Relaxed structures: P42/mnm GeO2(110) on R-3 Ba2BiSbO6(10-14)

3 cells of GeO2(110) on 1 of Ba2BiSbO6(10-14), with [1-10] along [1-210]; the film is strained by −1.0% and −2.5% in the plane and +0.5% along its normal. The learned potential PET-MAD placed the film on the substrate, for up to three pairs of terminations. DFT then relaxed up to 6 Å on each side of the interface, with the rest of the substrate held and the rest of the film rigid, and the same atoms of each slab alone.

The interface (12 Ba, 6 Bi, 36 Ge, 108 O and 6 Sb atoms), relaxed in r2SCAN+rVV10:
168
Lattice="6.0659 0 0 0 8.5422 0 0 0 50.4" pbc="T T F"
O 5.396 4.119 7.073
O 1.695 8.339 7.117
Bi 3.547 4.129 7.915
Ba 0.396 2.036 8.156
Ba 0.324 6.267 8.158
O 3.193 1.845 8.347
O 3.432 6.407 8.338
Sb 3.156 8.389 8.331
O 5.016 8.485 8.948
O 4.513 4.008 9.833
O 1.39 4.275 9.841
O 2.099 8.314 9.968
Ba 3.041 2.074 11.186
O 0.227 2.156 11.206
Sb 6.047 4.146 11.184
Ba 3.047 6.1 11.188
O 5.822 6.135 11.225
Bi 0.089 8.407 11.215
O 4.528 3.924 12.469
O 1.783 8.226 12.671
O 1.25 4.332 12.754
O 4.571 0.093 12.956
O 2.745 1.868 14.195
Ba 0 2.033 14.207
Bi 3.033 4.162 14.216
Ba 0 6.291 14.225
O 3.321 6.456 14.236
Sb 3.033 8.433 14.216
O 1.495 8.231 15.476
O 4.816 3.991 15.678
O 4.283 0.098 15.761
O 1.538 4.4 15.963
Ba 3.033 2.056 17.232
O 0.288 2.221 17.243
Sb 0 4.198 17.223
O 5.778 6.175 17.203
Ba 3.033 6.34 17.214
Bi 0 8.469 17.223
O 4.528 3.996 18.483
O 1.783 8.299 18.685
O 1.25 4.405 18.768
O 4.571 0.165 18.97
O 2.814 1.94 20.188
Ba 0.01 2.073 20.187
Bi 3.058 4.247 20.184
O 3.338 6.52 20.225
Sb 3.067 8.502 20.234
Ba 0.024 6.422 20.331
O 4.786 4.045 21.625
O 1.626 8.334 21.564
O 4.446 0.109 21.737
O 1.571 4.497 22.133
O 0.233 2.261 22.911
Ba 2.931 2.196 23.061
Sb 5.992 4.203 23.195
O 5.667 6.119 23.154
Ba 3.04 6.438 23.171
Bi 5.995 0.123 23.386
O 4.45 3.934 24.421
O 4.305 0.707 24.555
O 1.269 3.929 25.059
O 1.371 0.976 25.219
O 1.396 6.766 25.214
Ge 4.376 0.985 26.338
O 3.195 2.463 26.287
Ge 4.412 3.868 26.262
Ge 1.359 5.326 26.344
O 3.243 5.339 26.282
Ge 1.334 2.441 26.36
O 5.56 2.423 26.393
O 5.567 5.337 26.395
O 5.578 8.07 26.449
Ge 1.385 8.116 26.451
O 3.235 8.065 26.507
Ge 4.414 6.699 26.705
O 1.382 3.883 27.574
O 1.37 1.022 27.652
O 1.367 6.68 27.687
O 4.383 1.006 28.306
O 4.374 3.88 28.286
O 4.385 6.688 28.445
Ge 1.355 1.017 29.541
O 0.169 2.448 29.535
Ge 4.386 2.444 29.492
Ge 1.358 3.864 29.525
O 2.539 2.446 29.551
Ge 4.387 5.245 29.601
O 0.171 5.273 29.553
O 2.538 5.276 29.564
Ge 1.354 6.705 29.56
O 0.166 8.136 29.554
O 2.539 8.135 29.567
Ge 4.384 8.158 29.605
O 4.387 1.01 30.776
O 4.387 3.858 30.776
O 4.387 6.705 30.776
O 1.356 1.01 31.46
O 1.356 3.858 31.46
O 1.356 6.705 31.46
Ge 4.388 1.01 32.682
Ge 1.355 2.434 32.682
O 3.206 2.431 32.682
O 5.57 2.438 32.679
Ge 4.388 3.857 32.682
Ge 1.355 5.281 32.682
O 3.206 5.278 32.682
O 5.57 5.285 32.679
Ge 4.388 6.705 32.682
Ge 1.355 8.129 32.682
O 3.206 8.126 32.682
O 5.57 8.133 32.679
O 1.354 1.01 33.903
O 1.354 3.858 33.903
O 1.354 6.705 33.903
O 4.388 1.01 34.586
O 4.388 3.858 34.586
O 4.388 6.705 34.586
Ge 1.355 1.01 35.808
O 0.173 2.431 35.808
O 2.537 2.438 35.806
Ge 4.388 2.434 35.809
Ge 1.355 3.857 35.808
O 0.173 5.278 35.808
O 2.537 5.285 35.806
Ge 4.388 5.281 35.809
Ge 1.355 6.705 35.808
O 0.173 8.126 35.808
O 2.537 8.133 35.806
Ge 4.388 8.129 35.809
O 4.387 1.01 37.029
O 4.387 3.858 37.029
O 4.387 6.705 37.029
O 1.356 1.01 37.713
O 1.356 3.858 37.713
O 1.356 6.705 37.713
Ge 1.354 2.433 38.874
O 3.192 2.434 38.938
O 5.582 2.434 38.934
Ge 1.354 5.281 38.874
O 3.192 5.281 38.938
O 5.582 5.281 38.934
Ge 1.354 8.128 38.874
O 3.192 8.129 38.938
O 5.582 8.129 38.934
Ge 4.388 1.009 39
Ge 4.388 3.857 39
Ge 4.388 6.704 39
O 1.353 1.01 40.123
O 1.353 3.857 40.123
O 1.353 6.705 40.123
O 4.389 1.009 40.873
O 4.389 3.857 40.873
O 4.389 6.704 40.873
Ge 1.356 1.01 41.909
Ge 1.356 3.857 41.909
Ge 1.356 6.705 41.909
O 0.227 2.435 42.221
O 2.486 2.435 42.217
O 0.227 5.282 42.221
O 2.486 5.282 42.217
O 0.227 8.129 42.221
O 2.486 8.13 42.217
Ge 4.389 2.434 42.253
Ge 4.389 5.282 42.253
Ge 4.389 8.129 42.253
O 4.388 1.011 43.335
O 4.388 3.858 43.335
O 4.388 6.706 43.335

The strained slab of P42/mnm GeO2(110) alone (36 Ge and 72 O atoms), relaxed in r2SCAN+rVV10:
108
Lattice="6.0659 0 0 0 8.5422 0 0 0 32" pbc="T T F"
O 1.349 1.018 6.902
O 1.349 3.866 6.902
O 1.349 6.713 6.901
Ge 1.349 2.442 7.973
O 3.248 2.441 8.04
O 5.517 2.441 8.04
Ge 1.349 5.289 7.974
O 3.248 5.289 8.039
O 5.517 5.289 8.039
Ge 1.349 8.137 7.973
O 3.248 8.136 8.04
O 5.517 8.136 8.04
Ge 4.383 1.018 8.332
Ge 4.383 3.865 8.332
Ge 4.382 6.713 8.332
O 1.349 1.018 9.368
O 1.348 3.865 9.368
O 1.349 6.713 9.368
O 4.383 1.019 10.12
O 4.383 3.866 10.12
O 4.383 6.714 10.12
Ge 1.351 1.018 11.231
Ge 1.351 3.866 11.232
Ge 1.351 6.713 11.232
O 0.155 2.442 11.311
O 2.546 2.442 11.31
O 0.155 5.29 11.312
O 2.546 5.29 11.311
O 0.155 8.137 11.311
O 2.546 8.137 11.309
Ge 4.384 2.442 11.367
Ge 4.384 5.29 11.367
Ge 4.384 8.137 11.367
O 4.383 1.019 12.532
O 4.383 3.866 12.532
O 4.383 6.713 12.532
O 1.351 1.018 13.215
O 1.351 3.866 13.215
O 1.351 6.713 13.215
Ge 4.384 1.018 14.437
Ge 1.351 2.442 14.438
O 3.202 2.439 14.438
O 5.566 2.446 14.435
Ge 4.384 3.865 14.437
Ge 1.351 5.29 14.438
O 3.202 5.287 14.438
O 5.566 5.294 14.435
Ge 4.384 6.713 14.437
Ge 1.351 8.137 14.438
O 3.202 8.134 14.438
O 5.566 8.141 14.435
O 1.35 1.019 15.658
O 1.35 3.866 15.658
O 1.35 6.713 15.658
O 4.384 1.018 16.342
O 4.384 3.866 16.342
O 4.384 6.713 16.342
Ge 1.351 1.018 17.564
O 0.169 2.439 17.564
O 2.533 2.446 17.561
Ge 4.384 2.442 17.564
Ge 1.351 3.865 17.564
O 0.169 5.287 17.564
O 2.533 5.294 17.561
Ge 4.384 5.29 17.564
Ge 1.351 6.713 17.564
O 0.169 8.134 17.564
O 2.533 8.141 17.561
Ge 4.384 8.137 17.564
O 4.383 1.019 18.785
O 4.383 3.866 18.785
O 4.383 6.713 18.785
O 1.351 1.018 19.468
O 1.351 3.866 19.468
O 1.351 6.713 19.468
Ge 1.35 2.442 20.63
Ge 1.35 5.289 20.63
Ge 1.35 8.137 20.63
O 3.188 2.442 20.693
O 5.578 2.442 20.689
O 3.188 5.29 20.693
O 5.578 5.289 20.689
O 3.188 8.137 20.693
O 5.578 8.137 20.689
Ge 4.383 1.018 20.755
Ge 4.383 3.865 20.755
Ge 4.383 6.713 20.755
O 1.349 1.018 21.878
O 1.349 3.866 21.878
O 1.349 6.713 21.878
O 4.385 1.018 22.628
O 4.385 3.865 22.628
O 4.385 6.712 22.628
Ge 1.352 1.018 23.665
Ge 1.352 3.865 23.665
Ge 1.352 6.713 23.665
O 0.223 2.443 23.976
O 2.482 2.443 23.973
Ge 4.385 2.443 24.009
O 0.223 5.29 23.976
O 2.482 5.29 23.973
Ge 4.385 5.29 24.009
O 0.223 8.138 23.976
O 2.482 8.138 23.973
Ge 4.385 8.137 24.009
O 4.384 1.019 25.09
O 4.384 3.867 25.09
O 4.384 6.714 25.09

The interface (12 Ba, 6 Bi, 36 Ge, 108 O and 6 Sb atoms), relaxed in r2SCAN+rVV10:
168
Lattice="6.0659 0 0 0 8.5422 0 0 0 50.4" pbc="T T F"
O 0.736 4.128 6.882
O 4.372 8.415 6.905
Bi 2.575 4.116 7.748
Ba 5.756 1.985 7.873
Ba 5.702 6.211 7.911
O 2.7 1.833 8.125
Sb 2.926 8.392 8.132
O 2.851 6.399 8.154
O 1.05 8.336 8.705
O 4.803 3.992 9.425
O 1.66 4.204 9.729
O 3.954 8.436 9.79
Sb 6.058 4.117 10.911
O 5.865 6.109 10.92
O 0.227 2.135 10.992
Ba 2.998 2.089 10.968
Ba 3.03 6.146 10.975
Bi 6.021 8.407 10.95
O 4.528 3.924 12.198
O 1.783 8.226 12.4
O 1.25 4.332 12.483
O 4.571 0.093 12.686
O 2.745 1.868 13.925
Ba 0 2.033 13.936
Bi 3.033 4.162 13.945
Sb 3.033 8.433 13.945
Ba 0 6.291 13.955
O 3.321 6.456 13.966
O 1.495 8.231 15.205
O 4.816 3.991 15.407
O 4.283 0.098 15.49
O 1.538 4.4 15.693
O 5.778 6.175 16.932
Ba 3.033 6.34 16.943
Ba 3.033 2.056 16.962
O 0.288 2.221 16.973
Sb 0 4.198 16.952
Bi 0 8.469 16.952
O 4.528 3.996 18.212
O 1.783 8.299 18.415
O 1.25 4.405 18.497
O 4.571 0.165 18.7
O 2.825 1.943 19.93
Ba 0.099 2.008 19.852
Ba 0.067 6.49 19.872
Bi 3.143 4.232 19.992
O 3.231 6.531 19.991
Sb 3.044 8.512 19.995
O 5.299 4.215 20.757
O 1.453 8.427 21.323
O 4.258 0.095 21.539
O 1.768 4.335 22.087
Sb 5.957 4.248 22.572
O 0.189 2.29 22.794
O 6.05 6.24 22.754
Bi 0.01 8.512 23.043
Ba 2.993 2.044 23.116
Ba 3.075 6.453 23.113
O 4.18 4.205 23.181
O 1.684 8.456 24.521
O 4.477 2.727 25.383
O 4.485 5.637 25.386
O 4.522 8.452 25.365
Ge 1.514 8.448 26.291
O 0.332 4.18 26.449
Ge 4.523 1.341 26.544
O 0.336 1.364 26.484
O 2.595 4.176 26.486
Ge 4.497 4.182 26.46
O 0.338 6.991 26.486
O 2.642 6.976 26.55
Ge 4.527 7.022 26.548
O 2.636 1.381 26.554
Ge 1.459 2.748 26.843
Ge 1.465 5.609 26.842
O 4.529 2.778 27.834
O 4.53 5.589 27.838
O 4.522 8.453 27.823
O 1.474 8.454 28.511
O 1.457 2.782 28.6
O 1.459 5.579 28.599
O 3.32 1.337 29.747
Ge 4.509 2.76 29.727
Ge 4.51 5.602 29.728
O 3.322 7.025 29.746
Ge 4.509 8.452 29.723
Ge 1.473 1.291 29.759
O 5.693 1.337 29.764
O 3.315 4.181 29.759
O 5.696 4.18 29.778
O 5.694 7.026 29.763
Ge 1.474 7.072 29.758
Ge 1.472 4.181 29.869
O 1.475 2.757 30.988
O 1.475 5.605 30.988
O 1.475 8.452 30.988
O 4.509 2.757 31.671
O 4.509 5.605 31.671
O 4.509 8.452 31.671
O 0.293 1.331 32.893
O 2.658 1.338 32.891
Ge 4.508 1.334 32.894
Ge 1.476 2.757 32.893
O 0.293 4.178 32.893
O 2.658 4.185 32.891
Ge 4.508 4.181 32.894
Ge 1.476 5.604 32.893
O 0.293 7.026 32.893
O 2.658 7.032 32.891
Ge 4.508 7.029 32.894
Ge 1.476 8.452 32.893
O 4.508 2.757 34.114
O 4.508 5.605 34.114
O 4.508 8.452 34.114
O 1.476 2.757 34.798
O 1.476 5.605 34.798
O 1.476 8.452 34.798
Ge 1.476 1.334 36.02
O 3.326 1.331 36.02
O 5.691 1.338 36.017
Ge 4.509 2.757 36.02
Ge 1.476 4.181 36.02
O 3.326 4.178 36.02
O 5.691 4.185 36.017
Ge 4.509 5.604 36.02
Ge 1.476 7.029 36.02
O 3.326 7.026 36.02
O 5.691 7.032 36.017
Ge 4.509 8.452 36.02
O 1.475 2.757 37.241
O 1.475 5.605 37.241
O 1.475 8.452 37.241
O 4.509 2.757 37.924
O 4.509 5.605 37.924
O 4.509 8.452 37.924
O 0.28 1.333 39.149
O 2.67 1.333 39.145
Ge 4.508 1.333 39.085
O 0.28 4.181 39.149
O 2.67 4.181 39.145
Ge 4.508 4.181 39.085
O 0.28 7.028 39.149
O 2.67 7.028 39.145
Ge 4.508 7.028 39.085
Ge 1.475 2.757 39.211
Ge 1.475 5.604 39.211
Ge 1.475 8.451 39.211
O 4.507 2.757 40.334
O 4.507 5.604 40.334
O 4.507 8.452 40.334
O 1.477 2.756 41.084
O 1.477 5.604 41.084
O 1.477 8.451 41.084
Ge 4.51 2.757 42.121
Ge 4.51 5.604 42.121
Ge 4.51 8.452 42.121
O 3.381 1.334 42.432
O 5.64 1.334 42.429
O 3.381 4.182 42.432
O 5.64 4.182 42.429
O 3.381 7.029 42.432
O 5.64 7.029 42.429
Ge 1.477 1.334 42.465
Ge 1.477 4.181 42.465
Ge 1.477 7.029 42.465
O 1.476 2.758 43.546
O 1.476 5.605 43.546
O 1.476 8.453 43.546
